Relaxed structures from a DFT study of the aqueous cleavage of the Si-O bond of Si(OH)2-O in the ring Si(OH)2O(SiH2O)4 (a cluster model of SiO2) by HF with H3O⁺; 3 further explicit waters, its parts already together

They can include metastable forms and fragments. Learned potentials proposed many of the starting structures.

The reactants' complex (1 F, 20 H, 11 O and 5 Si atoms, charge +1, singlet), relaxed in B3LYP-D4 in a continuum of water:
37
pbc="F F F"
O 0.025 -1.399 -1.19
Si -0.395 0.113 -1.644
O 0.317 0.416 -3.086
O 0.191 1.236 -0.642
Si 1.073 1.785 0.622
O 0.534 1.097 2.007
Si -0.683 0.836 3.062
O -1.919 0.062 2.279
Si -3.47 0.351 1.783
O -3.449 1.136 0.35
Si -3.345 1.083 -1.283
O -2.006 0.237 -1.723
F 4.067 -0.162 -1.586
O 2.869 1.373 -2.958
O -0.699 -2.25 1.209
O 1.993 -1.981 1.808
O 2.518 -1.99 -0.653
H -0.338 -1.766 -0.331
H 0.108 -0.122 -3.866
H 2.484 1.398 0.455
H 0.888 3.247 0.688
H -1.193 2.121 3.585
H -0.181 -0.06 4.116
H -4.136 1.221 2.769
H -4.116 -0.965 1.632
H -3.239 2.471 -1.768
H -4.51 0.372 -1.839
H 2.119 -1.12 2.238
H 3.272 1.447 -3.839
H 1.946 1.044 -3.101
H 3.542 0.513 -2.205
H -1.261 -1.565 1.628
H -1.16 -3.094 1.335
H 1.015 -2.095 1.732
H 1.595 -1.778 -1.003
H 3.138 -1.267 -0.971
H 2.407 -1.945 0.388

The products' complex (1 F, 20 H, 11 O and 5 Si atoms, charge +1, singlet), relaxed in B3LYP-D4 in a continuum of water:
37
pbc="F F F"
O 1.631 0.981 -0.715
Si 2.18 0.914 0.811
O 1.661 2.19 1.65
O 1.806 -0.498 1.485
Si 1.977 -1.885 2.336
O 1.1 -3.06 1.614
Si 0.217 -3.59 0.349
O -0.514 -2.306 -0.396
Si -1.76 -1.259 -0.105
O -1.632 -0.689 1.416
Si -1.58 0.489 2.552
O -0.986 1.891 1.915
F 3.781 1.044 0.792
O -2.168 2.83 -0.345
O 1.119 -1.032 -2.316
O -0.112 2.479 -1.924
O -0.534 0.709 -3.686
H 0.58 1.997 -1.368
H 0.682 2.215 1.812
H 3.4 -2.279 2.337
H 1.454 -1.681 3.698
H 1.097 -4.213 -0.656
H -0.813 -4.514 0.861
H -3.032 -1.996 -0.231
H -1.637 -0.165 -1.081
H -0.639 0.095 3.614
H -2.953 0.695 3.059
H -1.446 2.294 1.135
H -2.503 3.742 -0.323
H 1.543 0.167 -1.298
H -2.93 2.278 -0.592
H 0.581 -1.636 -1.764
H 1.825 -1.572 -2.705
H -0.341 1.809 -2.688
H -0.931 2.616 -1.346
H -0.182 0.94 -4.56
H 0.058 0 -3.336

An intermediate (1 F, 20 H, 11 O and 5 Si atoms, charge +1, singlet), relaxed in B3LYP-D4 in a continuum of water:
37
pbc="F F F"
O 0.894 -0.157 -1.01
Si 1.542 0.005 0.557
O 2.469 1.339 0.968
O 1.24 -1.17 1.695
Si 1.489 -2.768 1.905
O 0.945 -3.602 0.599
Si -0.071 -3.675 -0.681
O -1.385 -2.733 -0.429
Si -2.507 -2.106 0.585
O -1.814 -1.04 1.603
Si -1.109 0.368 2.052
O 0.064 0.861 1.011
F 2.946 -0.828 0
O -1.541 2.715 -2.381
O 2.046 3.854 -0.018
O -1.42 0.192 -1.75
O -0.381 3.15 -0.034
H -0.401 0.03 -1.43
H 3.418 1.185 0.844
H 2.921 -3.085 2.072
H 0.711 -3.174 3.093
H 0.617 -3.177 -1.887
H -0.497 -5.08 -0.839
H -3.081 -3.193 1.406
H -3.537 -1.443 -0.236
H -0.596 0.194 3.423
H -2.138 1.432 2.013
H -0.234 2.207 0.36
H -1.055 2.979 -3.181
H 1.459 -0.605 -1.657
H -2.429 3.102 -2.469
H 2.316 2.969 0.337
H 2.468 3.925 -0.889
H -1.621 -0.409 -2.489
H -1.514 1.145 -2.076
H 0.573 3.546 -0.121
H -0.788 3.05 -0.944

An intermediate (1 F, 20 H, 11 O and 5 Si atoms, charge +1, singlet), relaxed in B3LYP-D4 in a continuum of water:
37
pbc="F F F"
O 1.331 -1.827 -0.476
Si 0.822 -0.289 -0.92
O -0.61 -0.519 0.295
O -0.269 -0.115 -2.139
Si -1.825 0.28 -2.449
O -2.235 1.668 -1.684
Si -1.837 3.019 -0.854
O -0.523 3.729 -1.52
Si 0.911 3.725 -2.306
O 2.095 3.204 -1.298
Si 2.332 2.222 -0.002
O 1.219 1.022 -0.002
F 2.144 -0.108 -1.959
O -2.098 -2.795 0.426
O -0.1 -0.161 2.805
O 0.315 -3.546 1.098
O 0.817 -2.706 3.506
H 0.772 -2.86 0.479
H -1.186 -1.325 0.252
H -1.942 0.486 -3.905
H -2.735 -0.785 -1.981
H -1.53 2.668 0.546
H -2.968 3.961 -0.95
H 1.228 5.107 -2.709
H 0.823 2.813 -3.465
H 2.123 2.997 1.237
H 3.707 1.691 -0.081
H 1.754 -2.792 3.749
H -2.475 -3.183 -0.381
H 2.133 -2.135 -0.927
H -2.826 -2.76 1.069
H 0.595 0.503 2.933
H 0.278 -1.006 3.139
H -0.669 -3.41 0.927
H 0.506 -3.263 2.056
H -0.399 -0.357 1.277
H 0.324 -3.154 4.214

An intermediate (1 F, 20 H, 11 O and 5 Si atoms, charge +1, singlet), relaxed in B3LYP-D4 in a continuum of water:
37
pbc="F F F"
O 1.325 0.282 -0.713
Si 1.999 0.44 0.816
O 2.757 1.839 1.261
O 1.586 -0.68 1.955
Si 1.719 -2.284 2.244
O 1.149 -3.131 0.961
Si 0.364 -3.267 -0.462
O -1.053 -2.421 -0.414
Si -2.132 -1.82 0.677
O -1.391 -0.726 1.633
Si -0.865 0.691 2.226
O 0.377 1.311 1.276
F 3.419 -0.351 0.35
O -1.032 3.279 -2.264
O -1.656 -1.162 -3.009
O -1.047 0.797 -1.478
O 0.032 3.593 0.282
H -0.087 0.6 -1.178
H 3.716 1.833 1.122
H 3.128 -2.669 2.455
H 0.887 -2.585 3.423
H 1.175 -2.702 -1.556
H 0.059 -4.694 -0.679
H -2.614 -2.916 1.54
H -3.218 -1.186 -0.09
H -0.393 0.498 3.603
H -1.929 1.709 2.132
H 0.235 2.256 0.843
H -0.478 3.494 -3.033
H 1.885 -0.145 -1.379
H -1.892 3.698 -2.435
H -2.567 -1.173 -3.343
H -1.623 -1.852 -2.321
H -1.323 0.089 -2.165
H -1.079 1.725 -1.873
H 0.877 4.069 0.234
H -0.31 3.56 -0.641
